Relaxed point defects in Pb3I4Br2 (R-3m)

Each is one defect in a periodic cell, named by the atoms that it adds and removes. Nearby atoms may have rearranged, and its site needn't be the most stable one. Unless it was free, the lattice is the bulk crystal's, which may come from another functional.

Bi in place of one Pb atom (BiBr14I28Pb20, charge +1), relaxed in r2SCAN+rVV10:
63
Lattice="-9.0312 -7.8212 0 2.2578 -11.7318 0 0 -2.6071 20.3287" pbc="T T T"
Pb -4.501 -15.614 0.001
Pb -6.758 -11.764 0.001
Pb -2.291 -11.738 -0.001
I 0.103 -10.5 1.844
I -2.275 -14.365 1.887
I -6.789 -14.312 1.876
I -4.493 -10.43 1.877
I -6.885 -6.577 1.851
I -2.26 -6.52 1.885
I 0.012 -2.475 1.852
Br -6.773 -19.549 5.008
Br -4.52 -15.658 4.98
Br -6.79 -11.718 4.979
Br -2.247 -11.725 4.976
Br -4.528 -7.815 4.981
Br -0.006 -7.837 4.98
Br -2.252 -3.903 4.979
Pb -6.776 -16.943 6.611
Pb -4.519 -13.035 6.585
Pb -0.005 -13.036 6.607
Pb -6.774 -9.125 6.611
Pb -2.264 -9.128 6.602
Pb -4.515 -5.216 6.601
Pb -0.004 -5.219 6.597
I -4.507 -18.241 8.507
I -6.764 -14.332 8.5
I -2.263 -14.332 8.5
I -4.514 -10.437 8.502
I -0.004 -10.427 8.507
I -2.253 -6.52 8.504
I 0.003 -2.615 8.505
I -6.774 -19.543 11.82
I -4.519 -15.638 11.822
I -6.77 -11.733 11.82
I -2.266 -11.72 11.821
I -4.513 -7.824 11.828
I -0.01 -7.826 11.828
I -2.267 -3.917 11.816
Pb -6.768 -16.94 13.729
Pb -2.257 -16.942 13.725
Pb -4.509 -13.031 13.724
Pb 0.001 -13.032 13.708
Pb -6.77 -9.123 13.717
Pb -2.257 -9.124 13.739
Pb 0.001 -5.216 13.715
Br -4.522 -18.256 15.346
Br -6.768 -14.323 15.345
Br -2.242 -14.343 15.343
Br -4.527 -10.434 15.349
Br 0.016 -10.441 15.344
Br -2.255 -6.502 15.346
Br -0.005 -2.606 15.315
I -4.517 -15.644 18.435
I -2.273 -11.734 18.441
I 0.013 -7.854 18.446
I -4.501 -7.801 18.435
I -6.785 -19.69 18.465
I 0.121 -15.592 18.463
I -6.873 -11.671 18.467
Bi -9.028 -10.431 20.323
Pb -4.478 -10.429 20.315
Pb -0.016 -10.401 20.322
Pb -2.277 -6.552 20.323

Bi in place of one Pb atom (BiBr14I28Pb20, charge -1), relaxed in r2SCAN+rVV10:
63
Lattice="-9.0312 -7.8212 0 2.2578 -11.7318 0 0 -2.6071 20.3287" pbc="T T T"
Pb -4.459 -7.804 0.045
Pb -2.201 -3.956 0.098
Pb -2.338 -11.774 0.186
Bi 2.133 -11.236 0.203
I -6.796 -14.427 1.637
I -2.471 -14.508 1.832
I -2.136 -6.616 1.787
I -4.652 -10.419 1.97
I -6.768 -6.414 1.973
I 0.003 -2.914 2.065
I -0.069 -10.385 2.163
Br -6.813 -19.589 5.008
Br -4.534 -15.651 5.038
Br -6.76 -11.817 5.042
Br -2.305 -11.787 5.036
Br -4.491 -7.791 4.998
Br -0.028 -7.765 5.021
Br -2.321 -3.931 5.047
Pb -6.778 -9.14 6.535
Pb -6.811 -16.964 6.58
Pb -0.031 -13.06 6.618
Pb -2.274 -9.137 6.585
Pb -4.543 -5.232 6.628
Pb -0.019 -5.217 6.624
Pb -4.54 -13.081 6.653
I -4.59 -18.285 8.499
I -6.816 -14.39 8.549
I -4.531 -10.429 8.495
I -0.017 -10.435 8.527
I -2.257 -6.557 8.538
I 0.052 -2.554 8.505
I -2.26 -14.388 8.576
I -4.666 -7.875 11.568
I -1.941 -3.791 11.679
I -6.686 -11.776 11.84
I -2.278 -11.835 11.767
I -4.754 -15.689 11.993
I 0.187 -7.906 12.015
I -6.779 -19.339 12.058
Pb -2.128 -16.904 13.355
Pb -2.353 -9.086 13.534
Pb 0.006 -13.058 13.738
Pb -6.723 -9.143 13.719
Pb -4.464 -13.09 13.811
Pb 0.072 -5.243 13.777
Pb -6.747 -17.093 14.491
Br -3.959 -18.231 15.165
Br -2.297 -6.503 15.18
Br -2.179 -14.54 15.26
Br -0.467 -10.462 15.279
Br -4.499 -10.411 15.304
Br 0.016 -2.609 15.311
Br -6.717 -14.213 15.518
I -6.647 -18.766 17.42
I -2.367 -11.881 18.449
I -4.41 -7.885 18.376
I -0.083 -7.764 18.387
I -4.389 -15.586 18.468
I -7.032 -11.398 18.589
I 0.108 -15.386 18.662
Pb -4.622 -18.393 20.003
Pb 0.435 -10.96 19.956
Pb -6.94 -14.253 20.266

Bi in place of one Pb atom (BiBr14I28Pb20, atomic moments summing to 0.7 μB), relaxed in r2SCAN+rVV10:
63
Lattice="-9.0312 -7.8212 0 2.2578 -11.7318 0 0 -2.6071 20.3287" pbc="T T T"
Pb -2.269 -11.696 0.031
Pb -6.825 -11.712 0.086
Pb -2.249 -3.915 0.124
I 0.113 -10.412 1.848
I -6.862 -6.512 1.815
I -6.748 -14.361 1.87
I -2.286 -14.292 1.916
I -4.507 -10.393 1.908
I -2.307 -6.589 1.889
I -0.009 -2.915 2.084
Br -6.801 -19.576 5.011
Br -4.522 -15.694 5.018
Br -6.763 -11.777 5.035
Br -2.247 -11.744 5.015
Br -4.537 -7.82 5.016
Br -0.016 -7.849 5.01
Br -2.309 -3.94 5.052
Pb -6.789 -16.981 6.607
Pb -4.518 -13.072 6.599
Pb -0.02 -13.062 6.625
Pb -6.794 -9.153 6.59
Pb -2.276 -9.147 6.606
Pb -4.538 -5.245 6.639
Pb -0.017 -5.244 6.601
I -4.541 -18.301 8.522
I -6.774 -14.36 8.504
I -2.272 -14.363 8.54
I -4.535 -10.459 8.495
I -0.011 -10.444 8.519
I -2.253 -6.549 8.525
I 0.006 -2.634 8.508
I -6.756 -19.539 11.822
I -4.53 -15.645 11.812
I -6.764 -11.743 11.825
I -2.266 -11.738 11.803
I -4.522 -7.845 11.789
I 0.023 -7.83 11.827
I -2.218 -3.919 11.793
Pb -2.231 -16.951 13.669
Pb -4.495 -13.046 13.729
Pb 0.015 -13.043 13.695
Pb -6.759 -9.133 13.726
Pb -2.261 -9.13 13.7
Pb 0.013 -5.218 13.734
Pb -6.751 -16.952 13.757
Br -4.434 -18.238 15.28
Br -2.215 -14.37 15.295
Br -6.752 -14.33 15.334
Br -4.508 -10.443 15.317
Br -0.036 -10.435 15.274
Br -2.264 -6.518 15.295
Br -0.007 -2.598 15.315
I -6.753 -19.167 18.229
I -4.455 -15.522 18.429
I -2.264 -11.711 18.404
I -4.481 -7.8 18.407
I -0.033 -7.726 18.44
I 0.078 -15.594 18.511
I -6.895 -11.671 18.469
Pb -4.523 -18.183 20.212
Pb 0.056 -10.377 20.219
Bi 2.25 -14.302 20.323
Pb -4.503 -10.4 20.288
